Monoclinic Pd7Cu2 from first principles

The starting structure is a guess, made by putting other elements into another crystal's structure, and relaxing or resizing it with learned potentials.

We optimised the atoms and lattice with plane-wave r2SCAN in our DFT code, keeping the symmetry. We then ran PBEsol+SOC (VASP) on the result. For comparison we relaxed it with the hybrid HSE06 (our DFT code) and PBEsol (our DFT code).

Computing times, on virtual CPUs of a shared AMD EPYC server
Method | k-points | One run
r2SCAN (our DFT code) | 9×9×6 | 2.2 min on 1 CPU
r2SCAN (GPAW) | 9×9×6 | not given
PBEsol (our DFT code) | 9×9×6 | 92 s on 1 CPU
PBEsol+SOC (VASP) | 9×9×6 | not given
r2SCAN (our DFT code, second run) | 9×9×6 | 61 s on 1 CPU
HSE06 (our DFT code) | 9×9×6 | 64 s on 12 CPUs
RPA@r2SCAN (VASP) | n/a | not given
PBEsol+DMFT (w2dynamics) | 10×6×10 | not given
One run is the wall time to compute the 9-atom cell from scratch, at fixed geometry with those k-points, plus any analysis of its bands, orbitals and charges, which differs between methods. The RPA's time for a cell covers about twenty starts of its program, on the primitive cell and several k-meshes, which count as one run. DMFT's k-points and times are for primitive cells, which can have fewer atoms, and one run covers its bands and all the iterations of its loop.

HSE06 tends to make a metal's bands too wide and its moments too large, so a GGA is often nearer to measurement. The density of states is a broadened average over interpolated bands, and can be 20% or more from the value at the Fermi level itself.

The crystal is monoclinic (C2/m). Its primitive cell in fractional coordinates:
a, b, c = 6.1, 6.1, 6.065 Å; α, β, γ = 107.45°, 107.45°, 36.7°
Cu 0.3313 0.3313 0
Cu 0.6687 0.6687 0
Pd 0 0 0
Pd 0.1146 0.1146 0.6752
Pd 0.8854 0.8854 0.3248
Pd 0.2225 0.2225 0.3225
Pd 0.7775 0.7775 0.6775
Pd 0.4454 0.4454 0.674
Pd 0.5546 0.5546 0.326

Property | Method and value
Formation energy (eV/atom) | r2SCAN gives −0.055, HSE06 gives −0.110, PBEsol gives −0.044
Volume per atom (Å³) | r2SCAN gives 14.22, HSE06 gives 14.34, PBEsol gives 13.90
Density of states at E_F (states/eV per atom) | r2SCAN gives 1.22, HSE06 gives 0.61, PBEsol gives 1.31, PBEsol+SOC gives 1.33

It has no band gap in r2SCAN, and the states at the Fermi level are mainly Pd d. It has none in HSE06 either. Dynamical mean-field theory (PBEsol+DMFT in w2dynamics; U = 5.1 eV and J = 0.7 eV on Pd d) describes the paramagnet at 600 K. Such results depend on U and J. The paramagnet is a Fermi liquid. It has a mass enhancement of 1.2 and no large unscreened d moment.

At 0 K, the machine-learned potential MACE-MPA-0 finds no imaginary vibration in a supercell of 72 atoms. The RPA's numerical error is about 5 meV per atom in a crystal with a clear gap and 15 in one without, or at times three times that, so it doesn't resolve smaller differences. In RPA@r2SCAN (VASP), at the r2SCAN geometry, this crystal's formation energy from the elements is −0.069 eV/atom.